Relaxed crystal structures

Tl2BeSiTe4 (I-42m), relaxed in r2SCAN+rVV10:
{"group": "I-42m", "cell": {"a": 8.444, "c": 6.558}, "sites": [["Tl", "4c", 0, 0.5, 0], ["Be", "2a", 0, 0, 0], ["Si", "2b", 0, 0, 0.5], ["Te", "8i", 0.1597, 0.1597, 0.2463]]}

TlAgZnTe2 (I-4m2), relaxed in r2SCAN+rVV10:
{"group": "I-4m2", "cell": {"a": 4.299, "c": 15.004}, "sites": [["Tl", "2a", 0, 0, 0], ["Ag", "2c", 0, 0.5, 0.25], ["Zn", "2d", 0, 0.5, 0.75], ["Te", "4e", 0, 0, 0.3685]]}

LiTlHgTe2 (I-4m2), relaxed in r2SCAN+rVV10:
{"group": "I-4m2", "cell": {"a": 4.436, "c": 14.921}, "sites": [["Tl", "2a", 0, 0, 0], ["Li", "2c", 0, 0.5, 0.25], ["Hg", "2d", 0, 0.5, 0.75], ["Te", "4e", 0, 0, 0.3706]]}

TlHg2InTe4 (I-42m), relaxed in r2SCAN+rVV10:
{"group": "I-42m", "cell": {"a": 7.803, "c": 8.811}, "sites": [["Tl", "2a", 0, 0, 0], ["In", "2b", 0, 0, 0.5], ["Hg", "4d", 0, 0.5, 0.25], ["Te", "8i", 0.2167, 0.2167, 0.3405]]}

Li3TlHgTe3 (Pmm2), relaxed in r2SCAN+rVV10:
{"group": "Pmm2", "cell": {"a": 4.514, "b": 4.523, "c": 10.765}, "sites": [["Tl", "1a", 0, 0, 0], ["Te", "1d", 0.5, 0.5, 0.2182], ["Hg", "1b", 0, 0.5, 0.3705], ["Li", "1c", 0.5, 0, 0.3765], ["Te", "1a", 0, 0, 0.5449], ["Li", "1b", 0, 0.5, 0.7092], ["Li", "1c", 0.5, 0, 0.7028], ["Te", "1d", 0.5, 0.5, 0.8487]]}
